Relaxed surfaces of Ca3BiN (Pm-3m)

Miller indices refer to the conventional cell with roughly a = 4.9 Å. A slab's termination, or an adsorbate's site, needn't be the most stable one. Unless it was free, the lattice is the bulk crystal's, which may come from another functional.

A (111) slab (12 Bi, 36 Ca and 12 N atoms), relaxed in r2SCAN+rVV10:
60
Lattice="6.879 0 0 0 11.9148 0 0 0 31.8701" pbc="T T F"
N 0 11.841 7.91
Ca 0 9.826 8.232
Ca 1.678 0.822 8.797
Ca 5.201 0.822 8.797
Bi 3.44 9.702 8.846
Bi 0 4.09 8.856
Ca 3.44 3.827 9.047
Ca 1.653 6.974 9.134
Ca 5.226 6.974 9.134
N 3.44 2.007 10.253
N 0 7.871 10.307
Ca 3.44 0.003 11.691
Ca 1.677 2.931 11.713
Ca 5.202 2.931 11.713
Bi 3.44 5.917 11.688
Ca 1.699 9.053 11.656
Ca 5.18 9.053 11.656
Bi 0 0.028 11.784
Ca 0 5.939 11.814
N 0 3.959 13.139
N 3.44 9.946 13.105
Ca 0 1.97 14.541
Bi 3.44 1.987 14.522
Ca 1.721 4.941 14.547
Ca 5.158 4.941 14.547
Bi 0 7.945 14.519
Ca 3.44 7.948 14.486
Ca 1.717 10.924 14.536
Ca 5.162 10.924 14.536
N 3.44 5.962 15.893
N 0 11.911 15.977
Ca 1.718 1.017 17.323
Ca 5.161 1.017 17.323
Bi 0 3.97 17.348
Ca 3.44 3.988 17.329
Ca 1.723 6.949 17.334
Ca 5.156 6.949 17.334
Ca 0 9.924 17.384
Bi 3.44 9.927 17.351
N 3.44 1.998 18.731
N 0 7.926 18.765
Ca 3.44 0.019 20.056
Bi 3.44 5.93 20.086
Bi 0 0.041 20.182
Ca 1.763 3.027 20.157
Ca 5.116 3.027 20.157
Ca 0 5.954 20.179
Ca 1.74 8.819 20.214
Ca 5.139 8.819 20.214
N 0 3.951 21.617
N 3.44 10.001 21.563
Ca 1.787 10.898 22.737
Ca 5.092 10.898 22.737
Ca 0 2.131 22.823
Bi 3.44 1.867 23.014
Bi 0 8.17 23.024
Ca 1.762 5.135 23.073
Ca 5.117 5.135 23.073
Ca 3.44 8.046 23.638
N 3.44 6.031 23.96

A (111) slab (16 Bi, 48 Ca and 16 N atoms), relaxed in r2SCAN+rVV10 with the first 22 atoms held:
80
Lattice="6.879 0 0 0 11.9148 0 0 0 37.4868" pbc="T T F"
N 0 0 15.935
N 3.44 5.957 15.935
Ca 1.72 0.993 17.339
Ca 5.159 0.993 17.339
Bi 0 3.972 17.339
Ca 3.44 3.972 17.339
Ca 1.72 6.95 17.339
Ca 5.159 6.95 17.339
Ca 0 9.929 17.339
Bi 3.44 9.929 17.339
N 3.44 1.986 18.743
N 0 7.943 18.743
Bi 0 0 20.148
Ca 3.44 0 20.148
Ca 1.72 2.979 20.148
Ca 5.159 2.979 20.148
Ca 0 5.957 20.148
Bi 3.44 5.957 20.148
Ca 1.72 8.936 20.148
Ca 5.159 8.936 20.148
N 0 3.972 21.552
N 3.44 9.929 21.552
N 0 11.843 7.901
Ca 0 9.827 8.224
Ca 1.675 0.829 8.789
Ca 5.204 0.829 8.789
Bi 3.44 9.708 8.844
Bi 0 4.093 8.855
Ca 3.44 3.832 9.05
Ca 1.653 6.976 9.129
Ca 5.226 6.976 9.129
N 3.44 2.011 10.252
N 0 7.87 10.3
Ca 3.44 0.004 11.679
Ca 1.677 2.933 11.715
Ca 5.202 2.933 11.715
Bi 3.44 5.92 11.693
Ca 1.7 9.051 11.653
Ca 5.179 9.051 11.653
Bi 0 0.031 11.771
Ca 0 5.94 11.813
N 0 3.966 13.142
N 3.44 9.943 13.098
Ca 0 1.972 14.543
Bi 3.44 1.992 14.526
Bi 0 7.942 14.516
Ca 3.44 7.955 14.494
Ca 1.717 10.935 14.519
Ca 5.162 10.935 14.519
Ca 1.721 4.942 14.553
Ca 5.158 4.942 14.553
Ca 1.718 4.987 22.934
Ca 5.161 4.987 22.934
Ca 3.44 7.957 22.943
Ca 0 1.974 22.993
Bi 3.44 1.987 22.971
Bi 0 7.937 22.961
Ca 1.723 10.909 22.968
Ca 5.156 10.909 22.968
N 3.44 5.963 24.345
N 0 11.901 24.389
Ca 3.44 3.989 25.674
Bi 3.44 9.898 25.716
Ca 1.74 0.878 25.833
Ca 5.139 0.878 25.833
Bi 0 4.009 25.794
Ca 1.762 6.996 25.772
Ca 5.117 6.996 25.772
Ca 0 9.925 25.808
N 3.44 2.059 27.186
N 0 7.918 27.234
Ca 1.786 2.953 28.358
Ca 5.093 2.953 28.358
Ca 0 6.097 28.437
Bi 0 0.221 28.643
Bi 3.44 5.837 28.631
Ca 1.764 9.1 28.698
Ca 5.115 9.1 28.698
Ca 3.44 0.102 29.263
N 3.44 10.001 29.586
